Relaxed surfaces of RuIr2B2 (P63/mmc)

Miller indices refer to the conventional cell with roughly a = 2.8 Å, c = 15.8 Å. A slab's termination, or an adsorbate's site, needn't be the most stable one. Unless it was free, the lattice is the bulk crystal's, which may come from another functional.

A (10-10) slab (20 B, 20 Ir and 10 Ru atoms), relaxed in r2SCAN:
50
Lattice="2.8301 0 0 0 16.1123 0 0 0 25.0409" pbc="T T F"
Ru 1.415 4.028 7.291
B 1.415 10.604 7.269
B 1.415 13.565 7.269
Ir 1.415 1.104 7.415
Ir 1.415 6.953 7.415
B 0 2.55 7.875
B 0 5.506 7.875
Ir 0 9.298 7.943
Ru 0 12.084 7.928
Ir 0 14.87 7.943
Ru 0 4.028 9.647
B 0 10.597 9.615
B 0 13.571 9.615
Ir 0 1.158 9.721
Ir 0 6.899 9.721
Ru 1.415 12.084 10.434
B 1.415 2.566 10.47
B 1.415 5.49 10.47
Ir 1.415 9.249 10.51
Ir 1.415 14.919 10.51
Ir 1.415 1.18 12.1
Ru 1.415 4.028 12.12
Ir 1.415 6.876 12.1
B 1.415 10.626 12.11
B 1.415 13.543 12.11
B 0 2.57 12.931
B 0 5.486 12.931
Ir 0 9.236 12.94
Ru 0 12.084 12.921
Ir 0 14.933 12.94
Ir 0 1.193 14.531
Ir 0 6.863 14.531
Ru 0 4.028 14.607
B 0 10.623 14.571
B 0 13.546 14.571
Ir 1.415 9.214 15.32
Ir 1.415 14.955 15.32
B 1.415 2.541 15.426
B 1.415 5.515 15.426
Ru 1.415 12.084 15.393
Ir 1.415 1.242 17.098
Ru 1.415 4.028 17.113
Ir 1.415 6.814 17.098
B 1.415 10.606 17.165
B 1.415 13.563 17.165
Ir 0 9.16 17.625
Ir 0 15.009 17.625
B 0 2.547 17.772
B 0 5.509 17.772
Ru 0 12.084 17.75

A (10-11) slab (20 B, 20 Ir and 10 Ru atoms), relaxed in r2SCAN:
50
Lattice="2.8301 0 0 1.4151 16.2977 0 0 0 26.5726" pbc="T T F"
B 1.415 10.187 7.443
B 1.415 13.205 7.753
Ir 2.83 8.834 7.999
Ru 2.83 11.643 8.192
Ir 2.83 0.533 8.371
Ru 2.83 3.475 8.633
Ir 2.83 14.41 8.594
B 1.415 1.912 8.996
Ir 2.83 6.384 9.157
B 1.415 4.88 9.339
B 2.83 9.983 9.709
B 2.83 12.895 10.069
Ir 1.415 8.491 10.39
Ir 1.415 0.252 10.647
Ru 1.415 11.321 10.701
Ru 1.415 3.107 10.96
Ir 1.415 14.11 11.145
Ir 1.415 5.926 11.417
B 2.83 1.545 11.578
B 2.83 4.442 11.975
B 1.415 9.64 12.175
B 1.415 12.53 12.552
Ir 2.83 8.152 12.778
Ir 1.415 16.234 13.009
Ru 2.83 10.968 13.161
Ru 2.83 2.749 13.412
Ir 2.83 13.781 13.564
Ir 2.83 5.566 13.795
B 1.415 1.188 14.021
B 1.415 4.077 14.398
B 2.83 9.276 14.598
B 2.83 12.172 14.995
Ir 1.415 7.792 15.156
Ir 2.83 15.905 15.427
Ru 1.415 10.61 15.612
Ru 1.415 2.397 15.872
Ir 1.415 13.465 15.926
Ir 1.415 5.226 16.183
B 2.83 0.822 16.504
B 2.83 3.734 16.863
B 1.415 8.837 17.234
Ir 2.83 7.334 17.416
B 1.415 11.806 17.577
Ru 2.83 10.242 17.94
Ir 1.415 15.605 17.979
Ir 2.83 13.184 18.202
Ru 2.83 2.074 18.381
Ir 2.83 4.883 18.574
B 1.415 0.512 18.82
B 1.415 3.531 19.13

A (20-21) slab (36 B, 36 Ir and 18 Ru atoms), relaxed in r2SCAN:
90
Lattice="2.8301 0 0 1.4151 32.3177 0 0 0 25.8437" pbc="T T F"
B 1.415 10.351 7.435
B 1.415 13.386 7.518
Ir 1.415 17.043 7.894
Ru 1.415 19.985 7.956
Ir 2.83 9.045 8.095
Ru 2.83 11.861 8.071
Ir 2.83 14.652 8.265
Ir 1.415 22.902 8.302
B 2.83 18.465 8.419
B 2.83 21.429 8.633
B 1.415 26.534 8.562
B 1.415 29.495 8.778
Ir 2.83 0.829 9.118
Ir 2.83 25.189 9.149
Ru 2.83 3.769 9.171
Ru 2.83 27.971 9.317
Ir 2.83 6.7 9.469
Ir 2.83 30.752 9.545
B 1.415 2.244 9.656
B 2.83 10.329 9.708
B 1.415 5.215 9.784
B 2.83 13.261 9.85
Ir 2.83 16.943 10.189
Ru 2.83 19.816 10.302
Ir 1.415 8.897 10.502
Ru 1.415 11.739 10.599
Ir 2.83 22.686 10.585
Ir 1.415 14.549 10.839
B 2.83 26.382 10.912
B 1.415 18.297 11.026
B 2.83 29.321 11.112
B 1.415 21.216 11.214
Ir 1.415 0.716 11.396
Ru 1.415 3.58 11.526
Ir 1.415 24.965 11.684
Ir 1.415 6.413 11.754
Ru 1.415 27.797 11.83
Ir 1.415 30.63 12.079
B 1.415 10.175 12.191
B 2.83 2.075 12.25
B 2.83 4.977 12.444
B 1.415 13.079 12.357
Ir 1.415 16.799 12.569
Ru 1.415 19.635 12.767
Ir 2.83 8.725 12.905
Ir 1.415 22.477 12.938
Ru 2.83 11.568 13.077
Ir 2.83 14.403 13.274
B 1.415 26.226 13.399
B 2.83 18.123 13.487
B 1.415 29.127 13.593
B 2.83 21.028 13.653
Ir 2.83 0.573 13.765
Ru 2.83 3.406 14.014
Ir 2.83 24.79 14.09
Ir 2.83 6.237 14.159
Ru 2.83 27.623 14.318
Ir 2.83 30.486 14.447
B 2.83 9.986 14.63
B 1.415 1.881 14.732
B 2.83 12.906 14.817
B 1.415 4.82 14.932
Ir 2.83 16.654 15.005
Ru 2.83 19.464 15.245
Ir 1.415 8.517 15.258
Ir 2.83 22.306 15.342
Ru 1.415 11.387 15.542
Ir 1.415 14.259 15.655
B 1.415 17.942 15.993
B 1.415 20.873 16.136
B 2.83 25.987 16.06
B 2.83 28.958 16.188
Ir 1.415 0.45 16.298
Ir 1.415 24.503 16.375
Ru 1.415 3.231 16.527
Ir 1.415 6.013 16.695
Ru 1.415 27.434 16.673
Ir 1.415 30.374 16.726
B 2.83 1.707 17.066
B 1.415 9.774 17.211
B 2.83 4.668 17.282
B 1.415 12.737 17.425
Ir 2.83 8.3 17.542
Ir 1.415 16.551 17.579
Ir 1.415 22.157 17.749
Ru 1.415 19.341 17.772
Ru 2.83 11.218 17.888
Ir 2.83 14.159 17.95
B 2.83 17.816 18.325
B 2.83 20.851 18.408
